Relaxed structures from a DFT study of a vacancy of As next to interstitial H in GaAs (F-43m)

They can include metastable forms, forms that only their symmetry keeps from distorting, and reference structures, such as a clean host or a free molecule. Many lattices were held, and may come from another functional. Learned potentials proposed many of the starting structures, and made any amorphous part.

A supercell with the defect (107 As, 108 Ga and 1 H atoms, charge +2), relaxed in r2SCAN:
216
Lattice="0 0 -17.0037 17.0042 0 0 0 -17.0043 0" pbc="T T T"
Ga 5.717 -16.992 -16.99
Ga 14.143 -14.14 -16.973
Ga 16.974 -11.309 -16.973
Ga 5.67 -5.673 -17.001
Ga 2.822 -2.882 -16.99
Ga 8.508 -2.836 -17.001
As 7.12 -15.587 -15.585
As 12.742 -15.585 -15.586
As 15.603 -12.769 -15.571
As 9.923 -12.748 -15.586
As 1.415 -9.908 -15.586
As 7.094 -9.911 -15.579
As 12.76 -9.926 -15.584
As 4.254 -7.088 -15.586
As 9.922 -7.088 -15.583
As 15.582 -7.089 -15.586
As 1.417 -4.285 -15.585
As 7.093 -4.259 -15.59
As 12.745 -4.26 -15.579
As 4.272 -1.437 -15.619
As 9.922 -1.42 -15.586
As 4.273 -12.72 -15.54
As 15.554 -1.439 -15.54
H 0.985 -15.157 -15.171
Ga 0.057 -14.227 -14.234
Ga 5.716 -14.182 -14.18
Ga 11.332 -14.164 -14.163
Ga 8.509 -11.335 -14.167
Ga 14.176 -11.342 -14.162
Ga 5.67 -8.5 -14.165
Ga 11.342 -8.508 -14.168
Ga 16.998 -8.498 -14.163
Ga 2.844 -5.688 -14.157
Ga 8.509 -5.675 -14.162
Ga 14.169 -5.675 -14.167
Ga 0.011 -2.881 -14.18
Ga 11.334 -2.836 -14.165
Ga 8.523 -0.01 -14.157
Ga 14.144 -16.973 -14.142
Ga 2.803 -11.309 -14.142
Ga 5.698 -2.864 -14.149
Ga 3.1 -0.266 -13.881
As 15.607 -15.571 -12.774
As 1.4 -12.773 -12.775
As 12.753 -12.752 -12.752
As 9.921 -9.919 -12.751
As 15.586 -9.919 -12.752
As 7.087 -7.087 -12.75
As 12.753 -7.087 -12.751
As 9.921 -4.253 -12.75
As 9.923 -15.586 -12.748
As 4.276 -15.541 -12.717
As 7.087 -12.75 -12.749
As 4.252 -9.916 -12.749
As 1.416 -7.089 -12.748
As 4.253 -4.258 -12.748
As 15.584 -4.253 -12.749
As 1.371 -1.442 -12.716
As 7.092 -1.418 -12.748
As 12.75 -1.418 -12.749
Ga 16.976 -16.972 -11.31
Ga 8.509 -14.169 -11.334
Ga 14.179 -14.162 -11.344
Ga 2.802 -14.142 -11.31
Ga 5.667 -11.332 -11.331
Ga 11.337 -11.334 -11.333
Ga 16.997 -11.345 -11.344
Ga 2.834 -8.503 -11.328
Ga 8.505 -8.503 -11.333
Ga 14.168 -8.503 -11.333
Ga -0.001 -5.675 -11.334
Ga 5.676 -5.676 -11.326
Ga 11.337 -5.671 -11.333
Ga 2.849 -2.863 -11.302
Ga 8.51 -2.842 -11.326
Ga 14.167 -2.833 -11.331
Ga 5.698 -0.015 -11.302
Ga 11.337 0 -11.328
As 1.415 -15.586 -9.908
As 7.095 -15.581 -9.91
As 12.761 -15.585 -9.927
As 9.92 -12.752 -9.919
As 15.586 -12.752 -9.92
As 4.252 -12.75 -9.916
As 1.414 -9.927 -9.928
As 7.086 -9.919 -9.919
As 12.752 -9.918 -9.919
As 4.252 -7.087 -9.916
As 9.92 -7.085 -9.918
As 15.586 -7.086 -9.919
As 1.411 -4.261 -9.909
As 7.087 -4.253 -9.915
As 12.753 -4.252 -9.919
As 4.252 -1.418 -9.91
As 9.921 -1.418 -9.916
As 15.584 -1.418 -9.916
Ga 5.669 -14.167 -8.5
Ga 11.341 -14.169 -8.508
Ga 16.998 -14.164 -8.498
Ga 2.833 -11.329 -8.503
Ga 8.505 -11.334 -8.502
Ga 14.168 -11.333 -8.504
Ga -0.001 -8.507 -8.508
Ga 5.672 -8.502 -8.5
Ga 11.336 -8.502 -8.501
Ga 2.839 -5.674 -8.495
Ga 8.505 -5.671 -8.499
Ga 14.168 -5.671 -8.502
Ga 5.675 -2.841 -8.494
Ga 11.336 -2.838 -8.5
Ga 17.001 -2.835 -8.5
Ga 2.834 0 -8.495
Ga 8.508 -0.005 -8.496
Ga 14.163 0.001 -8.503
As 4.254 -15.587 -7.087
As 9.922 -15.585 -7.088
As 15.582 -15.585 -7.089
As 7.085 -12.751 -7.086
As 12.752 -12.751 -7.088
As 1.415 -12.748 -7.089
As 4.251 -9.917 -7.086
As 9.919 -9.918 -7.086
As 15.585 -9.918 -7.088
As 1.415 -7.088 -7.088
As 7.085 -7.085 -7.084
As 12.752 -7.085 -7.086
As 4.252 -4.252 -7.082
As 9.919 -4.251 -7.084
As 15.585 -4.251 -7.086
As 1.416 -1.42 -7.087
As 7.086 -1.417 -7.082
As 12.751 -1.417 -7.086
Ga 2.842 -14.158 -5.687
Ga 8.507 -14.164 -5.674
Ga 14.168 -14.167 -5.676
Ga 5.674 -11.328 -5.673
Ga 11.336 -11.333 -5.671
Ga 17.002 -11.333 -5.676
Ga 2.838 -8.497 -5.673
Ga 8.505 -8.5 -5.67
Ga 14.167 -8.502 -5.671
Ga 5.671 -5.669 -5.668
Ga 11.334 -5.671 -5.67
Ga 16.998 -5.673 -5.674
Ga 2.833 -2.835 -5.672
Ga 8.503 -2.837 -5.668
Ga 14.162 -2.84 -5.674
Ga 5.669 0.001 -5.672
Ga 11.331 -0.004 -5.673
Ga 16.993 -0.008 -5.687
As 1.415 -15.585 -4.284
As 7.09 -15.591 -4.256
As 12.744 -15.579 -4.261
As 9.919 -12.75 -4.253
As 4.25 -12.749 -4.256
As 15.581 -12.747 -4.255
As 1.409 -9.909 -4.261
As 7.086 -9.916 -4.253
As 12.752 -9.918 -4.253
As 4.251 -7.083 -4.252
As 9.918 -7.084 -4.252
As 15.584 -7.085 -4.253
As 1.421 -4.256 -4.256
As 12.75 -4.252 -4.253
As 4.252 -1.418 -4.253
As 9.917 -1.417 -4.252
As 15.583 -1.416 -4.256
As 7.084 -4.25 -4.25
Ga 2.821 -16.991 -2.881
Ga 0.009 -14.178 -2.882
Ga 5.692 -14.151 -2.858
Ga 2.846 -11.303 -2.862
Ga 16.985 -2.858 -2.858
Ga 14.138 -0.012 -2.862
Ga 11.333 -14.166 -2.836
Ga 8.508 -11.328 -2.84
Ga 14.165 -11.331 -2.833
Ga 5.674 -8.496 -2.84
Ga 11.335 -8.501 -2.837
Ga 17 -8.499 -2.836
Ga 2.833 -5.673 -2.835
Ga 8.503 -5.668 -2.836
Ga 14.162 -5.674 -2.84
Ga 5.669 -2.835 -2.834
Ga 11.33 -2.84 -2.839
Ga 8.507 0.001 -2.835
As 4.265 -15.621 -1.429
As 9.922 -15.587 -1.42
As 15.552 -15.539 -1.441
As 1.368 -12.717 -1.442
As 7.09 -12.749 -1.417
As 12.748 -12.748 -1.419
As 4.251 -9.911 -1.418
As 9.92 -9.916 -1.418
As 15.582 -9.914 -1.419
As 1.416 -7.087 -1.42
As 7.086 -7.083 -1.417
As 12.75 -7.085 -1.418
As 4.253 -4.253 -1.418
As 9.917 -4.251 -1.417
As 15.583 -4.256 -1.417
As 1.45 -1.431 -1.429
As 7.087 -1.419 -1.418
As 12.745 -1.417 -1.418
Ga 3.086 -13.889 -0.256
Ga 16.723 -0.252 -0.255
Ga 8.522 -14.159 -0.008
Ga 5.695 -11.305 -0.013
Ga 11.337 -11.328 0.002
Ga 2.834 -8.495 0
Ga 8.508 -8.497 -0.003
Ga 14.162 -8.502 0.002
Ga 11.331 -5.673 -0.003
Ga 16.993 -5.688 -0.008
Ga 14.139 -2.861 -0.013
Ga 11.329 0 0.001
